Relaxed structures from a DFT study of an adatom of S on free-standing monolayer WS2 (2H) under 2% biaxial compression

They can include metastable forms and reference structures, such as a clean host or a free molecule. Learned potentials proposed many of the starting structures, and made any amorphous part.

A slab (S73W36, charge +2), relaxed in r2SCAN+rVV10:
109
Lattice="18.6395 0 0 -9.3197 16.1423 0 0 0 19" pbc="T T F"
S 0.007 1.803 6.97
S 3.106 1.791 6.987
S 6.212 1.796 6.988
S 9.32 1.791 6.988
S 12.42 1.79 6.985
S 15.527 1.809 6.971
S -1.556 4.483 6.989
S 1.554 4.49 6.986
S 4.663 4.483 6.987
S 7.762 4.48 6.986
S 10.87 4.487 6.987
S 13.98 4.486 6.987
S -3.108 7.18 6.988
S 0.003 7.175 6.989
S 3.103 7.172 6.989
S 6.21 7.175 6.988
S 9.322 7.171 6.987
S 12.423 7.172 6.987
S -4.655 9.863 6.989
S -1.556 9.862 6.992
S 1.551 9.868 6.993
S 4.66 9.861 6.99
S 7.762 9.858 6.984
S 10.873 9.865 6.988
S 9.333 12.545 6.974
S -6.214 12.552 6.99
S -3.107 12.558 6.991
S 0.003 12.553 6.993
S 3.101 12.551 6.994
S 6.2 12.552 6.98
S -7.758 15.246 6.973
S -4.653 15.244 6.987
S -1.556 15.241 6.99
S 1.548 15.247 6.99
S 4.653 15.238 6.98
S 7.762 15.241 7.001
W 0.02 0.015 8.555
W 6.215 0.004 8.576
W 15.51 0.027 8.56
W 1.55 2.695 8.569
W 4.656 2.689 8.573
W 7.768 2.688 8.575
W 10.872 2.693 8.573
W 13.974 2.687 8.57
W 17.089 2.679 8.568
W -3.107 5.387 8.573
W -0.002 5.38 8.574
W 3.11 5.378 8.575
W 6.214 5.382 8.575
W 9.313 5.377 8.574
W 12.427 5.378 8.574
W -1.551 8.067 8.577
W 1.554 8.074 8.578
W 4.654 8.068 8.576
W 7.768 8.067 8.573
W 10.874 8.073 8.574
W 13.973 8.068 8.576
W -6.209 10.756 8.575
W -3.106 10.765 8.578
W -0.005 10.759 8.58
W 3.109 10.758 8.58
W 6.213 10.763 8.572
W 9.313 10.759 8.57
W -1.551 13.449 8.579
W 7.775 13.415 8.561
W -7.771 13.459 8.571
W -4.664 13.452 8.576
W 1.554 13.456 8.58
W 4.656 13.451 8.579
W -6.211 16.134 8.57
W -0.006 16.14 8.577
W 3.107 16.138 8.572
S 7.752 15.23 10.104
S 0.004 1.789 10.157
S 3.102 1.79 10.156
S 6.211 1.797 10.162
S 9.321 1.793 10.161
S 12.422 1.792 10.159
S 15.53 1.799 10.159
S -1.556 4.476 10.156
S 1.552 4.485 10.16
S 4.663 4.482 10.161
S 7.763 4.48 10.163
S 10.87 4.486 10.16
S 13.981 4.482 10.158
S -3.109 7.176 10.163
S 0.002 7.171 10.164
S 3.104 7.17 10.164
S 6.212 7.175 10.161
S 9.321 7.172 10.16
S 12.422 7.17 10.162
S -4.658 9.863 10.164
S -1.558 9.86 10.165
S 1.552 9.866 10.166
S 4.665 9.862 10.163
S 7.764 9.859 10.16
S 10.87 9.867 10.159
S -6.22 12.554 10.159
S -3.11 12.558 10.165
S 0.002 12.554 10.167
S 3.104 12.552 10.167
S 6.214 12.554 10.163
S 9.324 12.55 10.16
S -4.658 15.246 10.161
S -1.557 15.243 10.165
S 4.663 15.249 10.162
S -7.772 15.252 10.158
S 1.552 15.251 10.164
S 7.736 15.212 12.03

A slab (S73W36, charge +2, net moment 2 μB), relaxed in r2SCAN+rVV10:
109
Lattice="18.6395 0 0 -9.3197 16.1423 0 0 0 19" pbc="T T F"
S 0.003 1.805 6.972
S 3.11 1.795 6.982
S 6.215 1.793 6.985
S 9.319 1.793 6.985
S 12.424 1.795 6.982
S 15.531 1.805 6.972
S -1.553 4.486 6.988
S 1.555 4.487 6.985
S 4.661 4.485 6.985
S 7.767 4.484 6.983
S 10.873 4.485 6.985
S 13.979 4.487 6.985
S -3.106 7.175 6.987
S 0 7.175 6.987
S 3.106 7.174 6.986
S 6.213 7.173 6.985
S 9.321 7.172 6.985
S 12.428 7.174 6.985
S -4.658 9.864 6.987
S -1.553 9.864 6.988
S 1.553 9.864 6.987
S 4.658 9.862 6.985
S 7.767 9.862 6.982
S 10.876 9.862 6.985
S 6.205 12.547 6.972
S 9.329 12.547 6.972
S -6.211 12.554 6.988
S -3.105 12.554 6.988
S -0.001 12.554 6.988
S 3.105 12.554 6.988
S -7.755 15.241 6.972
S -4.656 15.245 6.985
S -1.553 15.244 6.986
S 1.55 15.245 6.985
S 4.65 15.241 6.972
S 7.767 15.245 7
W 0.028 0.016 8.557
W 3.108 -0.001 8.568
W 6.215 0 8.573
W 9.319 0 8.573
W 12.426 -0.001 8.568
W 15.506 0.016 8.557
W 1.553 2.691 8.568
W 4.661 2.69 8.57
W 7.767 2.693 8.572
W 10.873 2.69 8.57
W 13.981 2.691 8.568
W 17.087 2.684 8.57
W -3.107 5.382 8.573
W 0.002 5.382 8.573
W 3.108 5.382 8.572
W 6.216 5.379 8.572
W 9.318 5.379 8.572
W 12.426 5.382 8.572
W -4.66 8.07 8.574
W -1.553 8.071 8.575
W 1.555 8.07 8.574
W 4.66 8.069 8.572
W 7.767 8.07 8.57
W 10.874 8.069 8.572
W -6.212 10.76 8.573
W -3.106 10.761 8.575
W 0 10.761 8.575
W 3.107 10.76 8.573
W 6.213 10.761 8.568
W 9.321 10.761 8.568
W 7.767 13.419 8.557
W -4.658 13.452 8.573
W -1.553 13.453 8.575
W 1.552 13.452 8.573
W 4.665 13.454 8.57
W 10.869 13.454 8.57
S 7.767 15.245 10.101
S 0.003 1.793 10.158
S 3.108 1.794 10.156
S 6.214 1.794 10.158
S 9.32 1.794 10.158
S 12.426 1.794 10.156
S 15.531 1.793 10.158
S -1.553 4.481 10.158
S 1.555 4.482 10.158
S 4.661 4.484 10.158
S 7.767 4.484 10.161
S 10.873 4.484 10.158
S 13.979 4.483 10.158
S -3.106 7.174 10.162
S 0.001 7.174 10.162
S 3.108 7.174 10.161
S 6.214 7.173 10.158
S 9.32 7.173 10.158
S 12.426 7.174 10.161
S -4.66 9.864 10.162
S -1.553 9.864 10.162
S 1.554 9.864 10.162
S 4.662 9.864 10.158
S 7.767 9.863 10.155
S 10.872 9.864 10.158
S -6.215 12.556 10.158
S -3.106 12.555 10.162
S 0.001 12.555 10.162
S 3.11 12.556 10.158
S 6.215 12.553 10.158
S 9.318 12.553 10.158
S -7.765 15.248 10.158
S -4.66 15.247 10.158
S -1.553 15.246 10.161
S 1.554 15.247 10.158
S 4.66 15.248 10.158
S 7.769 15.244 12.028

A slab (S73W36, charge +1, net moment 1 μB), relaxed in r2SCAN+rVV10:
109
Lattice="18.6395 0 0 -9.3197 16.1423 0 0 0 19" pbc="T T F"
S 0.005 1.804 6.972
S 3.106 1.792 6.987
S 6.213 1.794 6.988
S 9.32 1.793 6.988
S 12.424 1.792 6.985
S 15.529 1.807 6.971
S -1.554 4.484 6.988
S 1.554 4.488 6.986
S 4.661 4.484 6.987
S 7.765 4.481 6.987
S 10.871 4.485 6.987
S 13.98 4.487 6.986
S -3.107 7.177 6.988
S 0.002 7.176 6.989
S 3.105 7.173 6.988
S 6.211 7.174 6.987
S 9.321 7.172 6.986
S 12.426 7.173 6.987
S -4.657 9.864 6.988
S -1.554 9.863 6.99
S 1.552 9.866 6.99
S 4.659 9.862 6.987
S 7.766 9.861 6.982
S 10.875 9.863 6.986
S 6.201 12.55 6.974
S 9.333 12.546 6.971
S -6.212 12.553 6.988
S -3.106 12.556 6.99
S 0.002 12.555 6.99
S 3.104 12.553 6.989
S -7.758 15.243 6.975
S -4.655 15.245 6.987
S -1.554 15.243 6.989
S 1.55 15.246 6.987
S 4.652 15.241 6.976
S 7.765 15.243 6.998
W 0.021 0.015 8.557
W 6.215 0.001 8.574
W 9.317 0 8.574
W 15.511 0.02 8.556
W 1.55 2.693 8.569
W 4.658 2.69 8.573
W 7.767 2.689 8.573
W 10.874 2.692 8.572
W 13.98 2.691 8.568
W 17.087 2.682 8.567
W -3.107 5.384 8.572
W 0 5.382 8.573
W 3.108 5.379 8.574
W 6.214 5.381 8.573
W 9.316 5.379 8.573
W 12.426 5.379 8.573
W -1.553 8.069 8.575
W 1.554 8.073 8.575
W 4.658 8.07 8.573
W 7.767 8.069 8.571
W 10.874 8.071 8.572
W 13.977 8.07 8.574
W -6.211 10.759 8.573
W -3.106 10.763 8.576
W -0.002 10.761 8.576
W 3.108 10.76 8.574
W 6.214 10.762 8.568
W 9.318 10.761 8.567
W 7.77 13.419 8.556
W -7.77 13.455 8.569
W -4.661 13.453 8.574
W -1.552 13.45 8.576
W 1.554 13.454 8.575
W 4.66 13.453 8.571
W -6.212 16.136 8.57
W 3.107 16.138 8.57
S 7.758 15.231 10.1
S 0.002 1.791 10.156
S 3.104 1.791 10.155
S 6.212 1.795 10.159
S 9.321 1.794 10.159
S 12.426 1.792 10.155
S 15.531 1.794 10.156
S -1.554 4.477 10.154
S 1.553 4.485 10.158
S 4.661 4.483 10.159
S 7.765 4.482 10.16
S 10.871 4.484 10.158
S 13.98 4.483 10.157
S -3.108 7.175 10.161
S 0.001 7.173 10.161
S 3.107 7.173 10.16
S 6.213 7.175 10.158
S 9.32 7.174 10.157
S 12.424 7.172 10.159
S -4.659 9.864 10.161
S -1.554 9.862 10.162
S 1.553 9.866 10.161
S 4.664 9.865 10.158
S 7.766 9.863 10.155
S 10.87 9.865 10.156
S -6.218 12.555 10.157
S -3.108 12.556 10.161
S 0.003 12.555 10.162
S 3.109 12.555 10.159
S 6.215 12.554 10.155
S 9.32 12.552 10.156
S -7.77 15.249 10.156
S -4.659 15.246 10.159
S -1.554 15.245 10.161
S 1.553 15.249 10.159
S 4.664 15.249 10.156
S 7.745 15.216 12.029

A slab (S73W36), relaxed in r2SCAN+rVV10:
109
Lattice="18.6395 0 0 -9.3197 16.1423 0 0 0 19" pbc="T T F"
S 0.002 1.806 6.97
S 3.107 1.794 6.983
S 6.214 1.793 6.985
S 9.32 1.793 6.985
S 12.426 1.793 6.983
S 15.531 1.806 6.97
S -1.553 4.487 6.986
S 1.555 4.488 6.985
S 4.661 4.484 6.985
S 7.767 4.484 6.986
S 10.873 4.484 6.985
S 13.979 4.488 6.985
S -3.106 7.176 6.988
S 0 7.176 6.988
S 3.106 7.175 6.987
S 6.213 7.174 6.985
S 9.321 7.174 6.985
S 12.428 7.175 6.987
S -4.658 9.864 6.988
S -1.553 9.864 6.99
S 1.552 9.864 6.988
S 4.657 9.862 6.984
S 7.767 9.864 6.983
S 10.877 9.862 6.984
S 6.204 12.547 6.97
S 9.33 12.547 6.97
S -6.21 12.553 6.986
S -3.105 12.554 6.988
S -0.001 12.554 6.988
S 3.104 12.553 6.986
S -7.755 15.241 6.97
S -4.655 15.244 6.984
S -1.553 15.244 6.987
S 1.55 15.244 6.985
S 4.649 15.241 6.97
S 7.767 15.245 6.994
W 0.024 0.013 8.554
W 6.214 0 8.571
W 9.32 0 8.571
W 15.509 0.014 8.554
W -1.553 2.687 8.564
W 1.551 2.692 8.566
W 4.66 2.69 8.569
W 7.767 2.69 8.57
W 10.873 2.69 8.569
W 13.983 2.692 8.566
W -3.107 5.381 8.571
W 0.001 5.381 8.571
W 3.108 5.381 8.571
W 6.214 5.381 8.57
W 9.32 5.381 8.57
W 12.426 5.381 8.571
W -4.659 8.071 8.573
W -1.553 8.071 8.574
W 1.553 8.071 8.573
W 4.66 8.07 8.571
W 7.767 8.071 8.569
W 10.873 8.07 8.571
W -6.212 10.76 8.571
W -3.106 10.761 8.574
W 0.001 10.761 8.574
W 3.107 10.76 8.571
W 6.21 10.762 8.566
W 9.324 10.762 8.566
W 7.767 13.424 8.554
W -7.769 13.453 8.564
W -4.658 13.452 8.571
W -1.553 13.451 8.573
W 1.552 13.452 8.571
W 4.663 13.453 8.564
W -6.212 16.138 8.566
W 3.106 16.138 8.566
S 7.767 15.245 10.096
S 0.001 1.791 10.151
S 3.105 1.792 10.151
S 6.213 1.794 10.155
S 9.321 1.794 10.155
S 12.429 1.792 10.151
S 15.532 1.791 10.151
S -1.553 4.479 10.153
S 1.554 4.483 10.155
S 4.661 4.483 10.155
S 7.767 4.484 10.155
S 10.873 4.483 10.155
S 13.98 4.483 10.155
S -3.106 7.173 10.158
S 0.001 7.173 10.158
S 3.108 7.173 10.157
S 6.215 7.174 10.155
S 9.319 7.174 10.155
S 12.426 7.174 10.157
S -4.66 9.865 10.158
S -1.553 9.864 10.159
S 1.555 9.865 10.159
S 4.661 9.865 10.155
S 7.767 9.867 10.151
S 10.872 9.865 10.155
S -6.217 12.557 10.153
S -3.107 12.556 10.158
S 0.001 12.555 10.158
S 3.111 12.557 10.153
S 6.216 12.555 10.15
S 9.318 12.555 10.15
S -7.768 15.247 10.151
S -4.66 15.246 10.155
S -1.553 15.246 10.157
S 1.554 15.246 10.155
S 4.662 15.247 10.15
S 7.768 15.246 12.03

A slab (S73W36), relaxed in HSE06:
109
Lattice="18.5744 0 0 -9.2872 16.0859 0 0 0 19" pbc="T T F"
S 0.002 1.798 6.973
S 3.096 1.787 6.984
S 6.192 1.787 6.985
S 9.287 1.787 6.985
S 12.383 1.787 6.984
S 15.477 1.799 6.973
S -1.548 4.471 6.987
S 1.549 4.472 6.985
S 4.644 4.469 6.985
S 7.74 4.468 6.986
S 10.835 4.469 6.986
S 13.931 4.472 6.985
S 3.095 7.15 6.987
S 6.191 7.149 6.985
S 9.288 7.149 6.986
S 12.384 7.15 6.987
S -3.095 7.151 6.988
S 0 7.151 6.988
S -4.642 9.83 6.988
S -1.548 9.83 6.99
S 1.547 9.83 6.988
S 4.641 9.828 6.985
S 7.74 9.83 6.984
S 10.838 9.828 6.985
S -6.189 12.51 6.987
S -3.095 12.51 6.988
S -0.001 12.51 6.988
S 3.093 12.51 6.987
S 6.183 12.504 6.973
S 9.296 12.504 6.973
S -7.729 15.188 6.973
S -4.64 15.191 6.985
S -1.548 15.191 6.987
S 1.544 15.191 6.985
S 4.633 15.188 6.973
S 7.739 15.192 6.996
W 0.022 0.013 8.552
W 6.192 0 8.566
W 9.287 0 8.566
W 15.457 0.013 8.552
W -1.548 2.678 8.561
W 1.545 2.683 8.562
W 4.644 2.681 8.565
W 7.74 2.681 8.566
W 10.835 2.681 8.565
W 13.933 2.683 8.562
W -3.096 5.363 8.567
W 0.001 5.363 8.567
W 3.096 5.362 8.567
W 6.192 5.362 8.566
W 9.287 5.362 8.566
W 12.383 5.362 8.567
W -4.643 8.043 8.569
W -1.548 8.043 8.57
W 1.548 8.043 8.569
W 4.644 8.043 8.566
W 7.739 8.043 8.565
W 10.835 8.043 8.567
W -6.191 10.723 8.567
W -3.096 10.724 8.57
W 0 10.724 8.57
W 3.096 10.723 8.567
W 6.188 10.725 8.562
W 9.291 10.725 8.562
W -7.742 13.407 8.561
W -4.642 13.405 8.567
W -1.548 13.405 8.569
W 1.547 13.405 8.567
W 4.646 13.406 8.561
W 7.739 13.38 8.552
W -6.191 16.082 8.562
W 3.095 16.082 8.562
S 0.001 1.786 10.143
S 3.094 1.786 10.143
S 6.191 1.788 10.146
S 9.288 1.788 10.146
S 12.385 1.786 10.143
S 15.477 1.786 10.143
S -1.548 4.464 10.144
S 1.549 4.467 10.146
S 4.644 4.467 10.146
S 7.74 4.468 10.146
S 10.835 4.467 10.146
S 13.931 4.468 10.146
S -3.096 7.148 10.15
S 0.001 7.148 10.149
S 3.097 7.149 10.148
S 6.193 7.149 10.146
S 9.286 7.15 10.146
S 12.382 7.149 10.148
S -4.644 9.831 10.15
S 1.549 9.831 10.149
S 4.645 9.83 10.146
S 7.739 9.832 10.143
S 10.834 9.83 10.146
S -6.195 12.513 10.144
S -3.096 12.512 10.149
S 0.001 12.512 10.149
S 3.099 12.513 10.144
S 6.193 12.511 10.143
S 9.286 12.511 10.143
S -7.74 15.194 10.143
S -4.644 15.193 10.146
S -1.548 15.193 10.148
S 1.548 15.193 10.146
S 4.644 15.194 10.142
S 7.739 15.192 10.092
S -1.547 9.83 10.15
S 7.738 15.193 12.027

A slab (S73W36, charge -1, net moment 1 μB), relaxed in r2SCAN+rVV10:
109
Lattice="18.6395 0 0 -9.3197 16.1423 0 0 0 19" pbc="T T F"
S -0.001 1.791 6.941
S 3.108 1.794 6.946
S 6.213 1.794 6.949
S 9.32 1.794 6.949
S 12.426 1.794 6.947
S 15.535 1.79 6.942
S -1.553 4.481 6.949
S 1.552 4.484 6.948
S 4.66 4.483 6.949
S 7.766 4.483 6.949
S 10.872 4.483 6.949
S 13.982 4.484 6.947
S 6.213 7.173 6.949
S 9.319 7.172 6.948
S 12.427 7.174 6.95
S -4.658 9.864 6.95
S 4.659 9.866 6.948
S 7.766 9.862 6.946
S 10.874 9.865 6.946
S -6.215 12.556 6.948
S 3.11 12.557 6.948
S 6.216 12.557 6.94
S 9.318 12.556 6.94
S -7.769 15.244 6.94
S -4.66 15.244 6.948
S 1.556 15.244 6.948
S 4.666 15.246 6.942
S 7.769 15.245 6.891
S -3.106 7.176 6.95
S 0 7.176 6.95
S 3.106 7.175 6.95
S -1.552 9.865 6.95
S 1.553 9.865 6.95
S -3.105 12.555 6.95
S 0 12.555 6.95
S -1.553 15.244 6.95
W 3.107 0.003 8.53
W 6.213 -0.001 8.534
W 9.321 -0.001 8.534
W 12.428 0.003 8.531
W 1.556 2.688 8.531
W 4.66 2.689 8.533
W 7.767 2.69 8.535
W 10.874 2.69 8.533
W 13.977 2.69 8.531
W 17.087 2.685 8.529
W -3.105 5.38 8.534
W -0.001 5.38 8.534
W 3.106 5.38 8.534
W 6.214 5.379 8.535
W 9.319 5.379 8.534
W 12.427 5.38 8.534
W -4.66 8.071 8.535
W -1.553 8.073 8.536
W 1.554 8.072 8.536
W 4.66 8.072 8.534
W 7.767 8.07 8.533
W 10.873 8.071 8.533
W -6.213 10.763 8.533
W -3.105 10.761 8.536
W 0 10.761 8.536
W 3.107 10.764 8.534
W 6.217 10.759 8.53
W 9.318 10.758 8.529
W -4.662 13.451 8.533
W -1.553 13.452 8.535
W 1.556 13.451 8.534
W 4.667 13.455 8.528
W 7.768 13.486 8.522
W 10.868 13.454 8.528
W 6.247 16.124 8.523
W 9.292 16.125 8.522
S -0.001 1.785 10.116
S 3.106 1.792 10.116
S 6.212 1.794 10.12
S 9.322 1.794 10.12
S 12.429 1.793 10.117
S 15.535 1.785 10.115
S -1.553 4.476 10.117
S 1.552 4.48 10.118
S 4.66 4.482 10.12
S 7.766 4.483 10.12
S 10.873 4.482 10.12
S 13.982 4.481 10.119
S -3.106 7.174 10.12
S 0 7.174 10.121
S 3.107 7.174 10.119
S 6.214 7.174 10.119
S 9.318 7.174 10.119
S 12.426 7.174 10.119
S -4.661 9.866 10.12
S -1.553 9.865 10.122
S 1.555 9.866 10.121
S 4.663 9.868 10.118
S 7.767 9.865 10.116
S 10.871 9.867 10.118
S -6.22 12.558 10.116
S -3.107 12.556 10.12
S 0.002 12.556 10.121
S 3.115 12.56 10.116
S 6.221 12.56 10.115
S 9.313 12.559 10.113
S -7.773 15.247 10.115
S -4.664 15.245 10.118
S -1.553 15.246 10.119
S 1.559 15.246 10.118
S 4.67 15.248 10.115
S 7.771 15.244 10.136
S 7.781 15.241 12.109

A slab (S73W36, charge -2), relaxed in r2SCAN+rVV10:
109
Lattice="18.6395 0 0 -9.3197 16.1423 0 0 0 19" pbc="T T F"
S 7.767 15.246 6.797
S -0.002 1.772 6.92
S 3.109 1.796 6.91
S 6.213 1.795 6.907
S 9.32 1.795 6.907
S 12.424 1.796 6.91
S 15.535 1.771 6.92
S -1.553 4.47 6.912
S 1.549 4.48 6.908
S 4.66 4.484 6.907
S 7.767 4.485 6.908
S 10.873 4.484 6.907
S 13.984 4.48 6.908
S -3.106 7.173 6.91
S 0 7.173 6.91
S 3.106 7.175 6.909
S 6.214 7.175 6.907
S 9.319 7.175 6.907
S 12.427 7.175 6.909
S -4.661 9.867 6.91
S -1.553 9.865 6.908
S 1.555 9.867 6.91
S 4.662 9.871 6.908
S 7.767 9.862 6.91
S 10.872 9.871 6.908
S -6.226 12.563 6.912
S -3.108 12.556 6.91
S 0.002 12.557 6.91
S 3.12 12.563 6.912
S 6.232 12.569 6.92
S 9.301 12.569 6.92
S -4.665 15.244 6.908
S -1.553 15.245 6.909
S 1.56 15.244 6.908
S -7.787 15.255 6.92
S 4.681 15.256 6.92
W 3.112 0.011 8.496
W 6.211 -0.001 8.493
W 9.323 -0.001 8.493
W 12.421 0.011 8.497
W 1.565 2.691 8.496
W 4.661 2.692 8.493
W 7.767 2.691 8.493
W 10.872 2.692 8.493
W 13.968 2.691 8.497
W 17.086 2.68 8.498
W -3.102 5.376 8.495
W -0.004 5.376 8.495
W 3.104 5.38 8.493
W 6.214 5.381 8.493
W 9.32 5.381 8.493
W 12.429 5.38 8.493
W -4.659 8.072 8.493
W -1.553 8.073 8.494
W 1.553 8.072 8.493
W 4.66 8.075 8.493
W 7.767 8.07 8.493
W 10.873 8.075 8.493
W -6.215 10.768 8.495
W -3.105 10.762 8.494
W 0 10.762 8.494
W 3.109 10.768 8.495
W 6.22 10.752 8.497
W 9.314 10.752 8.497
W -4.666 13.452 8.495
W -1.553 13.452 8.493
W 1.56 13.452 8.495
W 4.67 13.458 8.499
W 10.863 13.458 8.498
W 7.767 13.554 8.503
W 6.301 16.092 8.503
W 9.233 16.093 8.503
S 0.002 1.78 10.084
S 3.111 1.797 10.08
S 6.213 1.796 10.079
S 9.32 1.796 10.08
S 12.423 1.797 10.08
S 15.531 1.78 10.084
S -1.553 4.473 10.081
S 1.551 4.482 10.082
S 4.661 4.484 10.079
S 7.767 4.485 10.078
S 10.872 4.484 10.08
S 13.983 4.482 10.082
S -3.106 7.174 10.078
S 0 7.174 10.078
S 3.107 7.175 10.076
S 6.215 7.174 10.08
S 9.319 7.174 10.08
S 12.426 7.175 10.076
S -4.661 9.866 10.078
S -1.553 9.865 10.079
S 1.555 9.866 10.078
S 4.661 9.869 10.082
S 7.767 9.86 10.08
S 10.872 9.869 10.082
S -6.223 12.562 10.081
S -3.108 12.556 10.078
S 0.002 12.556 10.078
S 3.117 12.562 10.081
S 6.227 12.561 10.084
S 9.307 12.561 10.084
S -4.663 15.245 10.082
S -1.553 15.246 10.076
S 1.557 15.245 10.082
S -7.778 15.255 10.084
S 4.672 15.255 10.084
S 7.767 15.246 10.196
S 7.769 15.247 12.203

A slab (S73W36, charge -2, net moment 2 μB), relaxed in r2SCAN+rVV10:
109
Lattice="18.6395 0 0 -9.3197 16.1423 0 0 0 19" pbc="T T F"
S -0.004 1.79 6.925
S 3.105 1.794 6.925
S 6.216 1.789 6.923
S 9.317 1.791 6.921
S 12.43 1.795 6.918
S 15.534 1.787 6.924
S -1.55 4.479 6.916
S 1.549 4.48 6.921
S 4.657 4.486 6.925
S 7.767 4.483 6.923
S 10.876 4.48 6.924
S 13.981 4.48 6.922
S -3.103 7.17 6.925
S -0.003 7.171 6.923
S 3.11 7.177 6.917
S 6.213 7.175 6.922
S 9.317 7.178 6.922
S 12.426 7.175 6.925
S -4.662 9.868 6.927
S -1.553 9.863 6.924
S 1.556 9.862 6.926
S 4.658 9.865 6.921
S 7.77 9.867 6.914
S 10.87 9.865 6.921
S -6.215 12.56 6.92
S -3.108 12.556 6.923
S -0.002 12.559 6.923
S 3.111 12.558 6.927
S 6.222 12.556 6.926
S 9.313 12.558 6.923
S -7.771 15.244 6.927
S -4.664 15.242 6.921
S -1.55 15.246 6.912
S 1.553 15.242 6.921
S 4.664 15.249 6.928
S 7.767 15.245 6.878
W 3.109 0.006 8.51
W 12.42 0.012 8.51
W -1.555 2.696 8.511
W 1.556 2.69 8.51
W 4.659 2.689 8.508
W 7.767 2.692 8.508
W 10.879 2.683 8.508
W 13.976 2.689 8.51
W -3.097 5.37 8.51
W -0.006 5.375 8.51
W 3.101 5.39 8.509
W 6.216 5.38 8.508
W 9.318 5.38 8.508
W 12.429 5.382 8.509
W -4.66 8.07 8.509
W -1.552 8.073 8.51
W 1.56 8.063 8.509
W 4.659 8.073 8.509
W 7.765 8.084 8.508
W 10.872 8.072 8.509
W 6.222 10.749 8.51
W -6.218 10.773 8.51
W -3.103 10.761 8.51
W -0.002 10.761 8.51
W 3.108 10.766 8.51
W 9.314 10.756 8.51
W 10.873 13.448 8.511
W -4.663 13.451 8.51
W -1.555 13.466 8.509
W 1.555 13.451 8.51
W 4.665 13.453 8.511
W 7.768 13.491 8.511
W -3.099 16.131 8.509
W -0.003 16.137 8.509
W 6.248 16.124 8.511
W 9.287 16.124 8.51
S -0.001 1.791 10.098
S 3.107 1.794 10.094
S 6.216 1.79 10.094
S 9.317 1.792 10.096
S 12.429 1.796 10.101
S 15.532 1.788 10.099
S -1.55 4.479 10.105
S 1.55 4.48 10.098
S 4.658 4.486 10.092
S 7.767 4.483 10.093
S 10.875 4.48 10.093
S 13.98 4.48 10.098
S -3.103 7.17 10.095
S -0.003 7.171 10.097
S 3.111 7.176 10.101
S 6.213 7.174 10.095
S 9.316 7.178 10.095
S 12.425 7.174 10.093
S -4.662 9.868 10.093
S -1.553 9.863 10.095
S 1.556 9.862 10.094
S 4.659 9.864 10.098
S 7.77 9.865 10.105
S 10.87 9.865 10.098
S -6.215 12.56 10.101
S -3.108 12.556 10.096
S -0.002 12.559 10.096
S 3.111 12.558 10.095
S 6.222 12.553 10.097
S 9.312 12.556 10.099
S -7.769 15.246 10.097
S -4.663 15.243 10.098
S -1.55 15.247 10.105
S 1.552 15.243 10.098
S 7.767 15.245 10.131
S 4.663 15.251 10.095
S 7.766 15.243 12.122

A slab (S73W36, charge -1, net moment 1 μB), relaxed in HSE06:
109
Lattice="18.5744 0 0 -9.2872 16.0859 0 0 0 19" pbc="T T F"
S -0.003 1.78 6.938
S 3.096 1.787 6.938
S 6.191 1.787 6.938
S 9.287 1.787 6.938
S 12.383 1.787 6.938
S 15.481 1.78 6.938
S -1.548 4.463 6.94
S 1.546 4.466 6.939
S 4.644 4.468 6.938
S 7.739 4.468 6.939
S 10.835 4.468 6.938
S 13.933 4.466 6.938
S -3.096 7.149 6.94
S 0 7.149 6.94
S 3.095 7.15 6.94
S 6.192 7.149 6.938
S 9.287 7.149 6.938
S 12.383 7.15 6.94
S -4.644 9.831 6.94
S -1.548 9.83 6.94
S 1.548 9.831 6.94
S 4.645 9.833 6.939
S 7.739 9.83 6.938
S 10.834 9.833 6.938
S -6.196 12.514 6.94
S -3.096 12.511 6.94
S 0 12.511 6.94
S 3.1 12.514 6.94
S 6.197 12.517 6.938
S 9.282 12.517 6.938
S -7.747 15.194 6.938
S -4.647 15.192 6.939
S -1.548 15.192 6.94
S 1.551 15.192 6.938
S 4.651 15.194 6.938
S 7.739 15.192 6.884
W 3.096 0.004 8.519
W 6.19 -0.001 8.519
W 9.289 -0.001 8.519
W 12.383 0.004 8.519
W 1.551 2.679 8.519
W 4.643 2.681 8.518
W 7.739 2.681 8.519
W 10.835 2.681 8.518
W 13.927 2.679 8.519
W 17.027 2.675 8.519
W -3.094 5.36 8.52
W -0.001 5.36 8.52
W 3.094 5.361 8.519
W 6.192 5.362 8.519
W 9.287 5.362 8.519
W 12.384 5.361 8.519
W -4.644 8.043 8.52
W -1.548 8.043 8.52
W 1.548 8.043 8.52
W 4.644 8.045 8.519
W 7.739 8.043 8.518
W 10.835 8.045 8.519
W -6.193 10.726 8.52
W -3.096 10.724 8.52
W 0 10.724 8.52
W 3.097 10.726 8.52
W 6.195 10.722 8.519
W 9.284 10.722 8.519
W -4.646 13.405 8.52
W -1.548 13.405 8.52
W 1.55 13.405 8.52
W 4.648 13.408 8.519
W 7.739 13.447 8.518
W 10.83 13.408 8.519
W 6.228 16.065 8.517
W 9.251 16.065 8.517
S -0.001 1.78 10.101
S 3.096 1.788 10.099
S 6.191 1.788 10.099
S 9.288 1.788 10.099
S 12.383 1.788 10.099
S 15.48 1.78 10.101
S -1.548 4.462 10.099
S 1.546 4.465 10.1
S 4.644 4.467 10.099
S 7.739 4.468 10.099
S 10.835 4.467 10.099
S 13.932 4.465 10.1
S -3.096 7.148 10.1
S 0 7.148 10.1
S 3.096 7.149 10.098
S 6.192 7.15 10.099
S 9.286 7.15 10.099
S 12.382 7.149 10.098
S -4.645 9.831 10.1
S -1.548 9.83 10.1
S 1.549 9.831 10.1
S 4.646 9.833 10.1
S 7.739 9.83 10.099
S 10.833 9.833 10.1
S -6.197 12.515 10.099
S -3.097 12.512 10.1
S 0.001 12.512 10.1
S 3.101 12.515 10.099
S 6.197 12.516 10.101
S 9.281 12.516 10.101
S -7.746 15.195 10.101
S -4.647 15.193 10.1
S -1.548 15.193 10.098
S 1.551 15.193 10.1
S 4.651 15.195 10.101
S 7.739 15.192 10.139
S 7.741 15.189 12.116
